Relaxed surfaces of CoZr (Pm-3m)

Miller indices refer to the conventional cell with roughly a = 3.2 Å. A slab's termination, or an adsorbate's site, needn't be the most stable one. Unless it was free, the lattice is the bulk crystal's, which may come from another functional.

A (110) slab (7 Co and 7 Zr atoms, net moment 5.1 μB), relaxed in r2SCAN:
14
Lattice="3.2093 0 0 0 4.5386 0 0 0 28.6158" pbc="T T F"
Zr 1.605 0 7.452
Co 0 2.269 7.762
Co 0 0 9.709
Zr 1.605 2.269 9.763
Zr 1.605 0 12.033
Co 0 2.269 12.066
Co 0 0 14.308
Zr 1.605 2.269 14.308
Co 0 2.269 16.549
Zr 1.605 0 16.583
Co 0 0 18.906
Zr 1.605 2.269 18.853
Co 0 2.269 20.854
Zr 1.605 0 21.164

A (211) slab (16 Co and 16 Zr atoms, net moment 11 μB), relaxed in r2SCAN:
32
Lattice="5.5586 0 0 0 9.0772 0 0 0 25.4814" pbc="T T F"
Zr 1.041 0 7.683
Co 3.996 0 7.932
Zr 4.686 2.324 8.783
Zr 4.686 6.753 8.783
Co 1.892 2.057 9.074
Co 1.892 7.02 9.074
Zr 2.633 4.539 9.895
Co 0.063 0 10.131
Zr 2.887 0 10.231
Co 5.448 4.539 10.208
Zr 0.93 2.276 11.433
Co 3.739 2.317 11.383
Zr 0.93 6.802 11.433
Co 3.739 6.761 11.383
Co 1.851 4.539 12.628
Zr 4.553 4.539 12.653
Zr 4.712 0 12.829
Co 1.855 0 12.854
Zr 2.776 2.263 14.049
Zr 2.776 6.814 14.049
Co 5.525 2.222 14.099
Co 5.525 6.855 14.099
Co 3.816 0 15.273
Zr 0.819 4.539 15.251
Co 3.643 4.539 15.351
Zr 1.072 0 15.587
Co 1.813 2.482 16.408
Co 1.813 6.596 16.408
Zr 4.578 2.214 16.699
Zr 4.578 6.863 16.699
Co 5.269 4.539 17.549
Zr 2.665 4.539 17.798

A (221) slab (20 Co and 20 Zr atoms, net moment 15.1 μB), relaxed in r2SCAN:
40
Lattice="7.1761 0 0 -2.8705 8.6114 0 0 0 25.6976" pbc="T T F"
Zr 0.674 0.224 7.696
Co 1.507 2.595 8.337
Co -0.11 7.409 8.338
Zr 3.63 1.191 8.531
Zr 2.106 5.497 8.611
Co 2.931 8.111 9.23
Co 4.113 3.788 9.352
Zr -0.752 2.308 9.543
Zr 5.066 6.315 9.529
Co 1.41 0.464 10.165
Co 0.088 4.82 10.282
Zr 2.136 3.07 10.733
Zr 0.704 7.443 10.711
Co 4.325 1.42 11.213
Co 2.838 5.754 11.174
Zr 3.611 8.362 11.728
Zr 4.997 4.075 11.789
Co -0.027 2.388 12.26
Co -1.451 6.687 12.282
Zr 0.721 5.036 12.835
Zr 2.15 0.705 12.862
Co 2.897 3.353 13.438
Co 1.451 7.665 13.415
Zr 5.049 1.666 13.908
Zr 3.565 5.99 13.969
Co 5.722 4.321 14.485
Co -2.838 8.598 14.524
Zr 0.734 2.671 14.964
Zr -0.704 6.909 14.986
Co 2.783 0.921 15.416
Co 1.46 5.277 15.532
Zr 3.622 3.433 16.155
Zr 2.11 8.037 16.169
Co 5.933 1.953 16.345
Co 4.245 6.242 16.468
Zr 0.764 0.244 17.087
Zr -0.759 4.55 17.166
Co 1.363 3.146 17.361
Co 0.11 6.943 17.359
Zr 2.196 5.517 18.002

A (210) slab (16 Co and 16 Zr atoms, net moment 11.4 μB), relaxed in r2SCAN:
32
Lattice="6.4185 0 0 0 7.1761 0 0 0 26.4818" pbc="T T F"
Co 0 0.359 7.829
Zr 1.559 2.307 8.302
Zr 4.86 2.307 8.302
Co 0 4.193 9.228
Co 3.209 4.2 9.236
Zr 1.606 6.418 9.501
Zr 4.813 6.418 9.501
Co 3.209 1.426 10.339
Co 0 1.443 10.384
Zr 1.609 3.614 11.159
Zr 4.81 3.614 11.159
Co 0 5.782 11.762
Co 3.209 5.779 11.795
Zr 1.605 0.683 12.469
Zr 4.814 0.683 12.469
Co 0 2.869 13.236
Co 3.209 2.872 13.246
Zr 1.604 5.058 14.013
Zr 4.814 5.058 14.013
Co 0 7.138 14.687
Co 3.209 7.136 14.719
Zr 1.601 2.127 15.323
Zr 4.818 2.127 15.323
Co 0 4.314 16.143
Co 3.209 4.298 16.098
Zr 1.604 6.499 16.981
Zr 4.815 6.499 16.981
Co 0 1.541 17.246
Co 3.209 1.548 17.254
Zr 1.65 3.434 18.18
Zr 4.768 3.434 18.18
Co 3.209 5.382 18.653
